Relaxed structures: Pnma TiSi(210) on Fm-3m BaTe(100)

1 cell of TiSi(210) on 2 of BaTe(100), with [001] along [011]; the film is strained by +1.9% and −0.5% in the plane and +0.1% along its normal. The learned potential PET-MAD placed the film on the substrate, for up to three pairs of terminations. DFT then relaxed up to 6 Å on each side of the interface, with the rest of the substrate held and the rest of the film rigid, and the same atoms of each slab alone.

The interface (12 Ba, 20 Si, 12 Te and 20 Ti atoms), relaxed in r2SCAN+rVV10:
64
Lattice="4.9642 0 0 0 9.9285 0 0 0 44.8" pbc="T T F"
Te 0.005 0.005 6.99
Te 0.005 4.969 6.99
Ba 2.488 2.485 7.07
Ba 2.488 7.449 7.07
Ba 0.006 0.006 10.471
Te 2.486 2.489 10.492
Ba 0.006 4.97 10.471
Te 2.486 7.453 10.492
Te 0 0 13.993
Ba 2.482 2.482 13.993
Te 0 4.964 13.993
Ba 2.482 7.446 13.993
Ba 0 0 17.503
Te 2.482 2.482 17.503
Ba 0 4.964 17.503
Te 2.482 7.446 17.503
Ba 2.482 2.459 20.994
Te 4.958 4.941 21.006
Ba 2.471 7.423 20.994
Te 4.958 9.906 21.007
Te 2.566 2.44 24.44
Te 2.376 7.404 24.44
Ba 0.061 4.908 24.505
Ba 4.88 9.872 24.506
Si 1.998 0.108 27.232
Si 2.942 5.072 27.232
Ti 3.046 2.535 27.346
Ti 1.894 7.499 27.346
Si 0.513 1.891 27.833
Si 4.427 6.855 27.833
Ti 0.538 4.494 28.037
Ti 4.402 9.458 28.037
Si 1.914 2.834 29.649
Si 3.026 7.798 29.649
Ti 1.854 0.23 29.826
Ti 3.086 5.194 29.826
Ti 4.34 2.224 30.296
Ti 0.6 7.188 30.296
Si 0.512 4.581 30.509
Si 4.428 9.545 30.51
Si 2.985 0.606 32.109
Si 1.956 5.57 32.109
Ti 1.871 2.961 32.242
Ti 3.067 7.923 32.241
Ti 0.589 0.001 32.742
Ti 4.352 4.964 32.741
Si 4.433 2.363 32.883
Si 0.508 7.327 32.882
Si 2.967 3.304 34.497
Si 1.973 8.267 34.498
Ti 3.092 0.707 34.673
Ti 1.845 5.671 34.674
Ti 0.575 2.702 35.188
Ti 4.364 7.666 35.188
Si 0.565 0.1 35.275
Si 4.375 5.064 35.273
Ti 3.061 3.377 36.995
Ti 1.88 8.342 36.996
Si 1.894 1.037 37.131
Si 3.045 6 37.127
Ti 4.326 0.402 37.424
Ti 0.612 5.365 37.423
Si 0.494 2.822 37.845
Si 4.447 7.789 37.842

The strained slab of Pnma TiSi(210) alone (20 Si and 20 Ti atoms), relaxed in r2SCAN+rVV10:
40
Lattice="4.9642 0 0 0 9.9285 0 0 0 24" pbc="T T F"
Si 1.982 0.059 6.661
Si 2.954 5.023 6.661
Ti 3.101 2.478 7.049
Ti 1.836 7.443 7.049
Si 0.56 1.847 7.332
Si 4.377 6.811 7.332
Ti 0.57 4.463 7.488
Ti 4.367 9.428 7.488
Si 1.884 2.802 9.194
Si 3.053 7.766 9.194
Ti 1.873 0.192 9.312
Ti 3.063 5.156 9.312
Ti 4.321 2.199 9.798
Ti 0.617 7.163 9.797
Si 0.492 4.561 9.995
Si 4.444 9.525 9.995
Si 2.988 0.564 11.608
Si 1.95 5.527 11.608
Ti 1.87 2.917 11.748
Ti 3.066 7.879 11.747
Ti 4.351 4.92 12.247
Ti 0.587 9.886 12.248
Si 4.431 2.319 12.389
Si 0.507 7.283 12.388
Si 2.965 3.259 14.003
Si 1.971 8.223 14.004
Ti 3.09 0.663 14.179
Ti 1.843 5.627 14.18
Ti 0.574 2.658 14.695
Ti 4.363 7.622 14.694
Si 0.564 0.056 14.781
Si 4.373 5.02 14.779
Ti 3.06 3.333 16.501
Ti 1.879 8.297 16.502
Si 1.893 0.992 16.637
Si 3.044 5.956 16.634
Ti 4.325 0.357 16.93
Ti 0.611 5.321 16.929
Si 4.446 7.745 17.348
Si 0.492 2.778 17.351
